Relaxed structures: HfSe2 on GaS

In the stack, the two sheets are strained by up to about 3% to share a cell.

The stack (Ga26Hf12S26Se24), relaxed in r2SCAN+rVV10:
88
Lattice="12.9434 0 0 -6.4717 11.2093 0 0 0 25.2015" pbc="T T F"
S 7.466 0.288 7.007
S 3.982 1.151 7.008
S 0.497 2.013 7.009
S 9.956 2.873 7.008
S 6.472 3.736 7.004
S 2.988 4.6 7.007
S -0.497 5.461 7.009
S 8.962 6.321 7.007
S 5.477 7.186 7.008
S 1.991 8.048 7.009
S -1.494 8.91 7.009
S -4.978 9.772 7.009
S 4.48 10.634 7.009
Ga 0 0 8.077
Ga 9.455 0.86 8.079
Ga 5.972 1.727 8.078
Ga 2.489 2.591 8.079
Ga -0.997 3.449 8.08
Ga 8.462 4.309 8.078
Ga 4.981 5.174 8.078
Ga 1.495 6.036 8.08
Ga -1.991 6.897 8.08
Ga 7.471 7.758 8.078
Ga 3.983 8.621 8.079
Ga 0.497 9.485 8.08
Ga -2.986 10.348 8.079
Ga -0.002 0.001 10.512
Ga 9.456 0.86 10.518
Ga 5.975 1.727 10.521
Ga 2.486 2.59 10.518
Ga -0.999 3.453 10.52
Ga 8.462 4.31 10.521
Ga 4.98 5.171 10.52
Ga 1.493 6.035 10.521
Ga -1.99 6.898 10.52
Ga 7.471 7.759 10.515
Ga 3.981 8.618 10.518
Ga 0.499 9.485 10.52
Ga -2.982 10.349 10.517
S 7.468 0.285 11.594
S 3.979 1.155 11.587
S 0.492 2.01 11.584
S 9.954 2.871 11.592
S 6.473 3.737 11.598
S 2.984 4.597 11.595
S -0.497 5.462 11.596
S 8.965 6.328 11.589
S 5.482 7.183 11.584
S 1.992 8.046 11.594
S -1.493 8.913 11.591
S -4.978 9.776 11.576
S 4.481 10.629 11.582
Se 4.627 0.167 15.078
Se 11.097 0.176 15.084
Se 1.394 2.039 15.083
Se 7.861 2.04 15.074
Se -1.845 3.907 15.075
Se 4.625 3.906 15.074
Se 1.389 5.776 15.071
Se 7.856 5.773 15.077
Se -1.849 7.639 15.077
Se 4.62 7.646 15.081
Se -5.084 9.508 15.089
Se 1.387 9.512 15.074
Hf 0.31 0.17 16.644
Hf 6.782 0.17 16.643
Hf 3.547 2.038 16.644
Hf 10.017 2.04 16.643
Hf 0.31 3.907 16.642
Hf 6.781 3.906 16.643
Hf -2.926 5.774 16.642
Hf 3.545 5.774 16.642
Hf 0.31 7.643 16.641
Hf 6.781 7.642 16.644
Hf -2.925 9.51 16.643
Hf 3.545 9.511 16.643
Se 2.469 0.17 18.209
Se 8.938 0.17 18.208
Se -0.768 2.039 18.209
Se 5.704 2.038 18.209
Se 2.468 3.908 18.209
Se 8.94 3.906 18.209
Se -0.768 5.774 18.208
Se 5.702 5.774 18.208
Se -4.004 7.641 18.209
Se 2.466 7.643 18.209
Se -0.768 9.51 18.209
Se 5.702 9.511 18.21
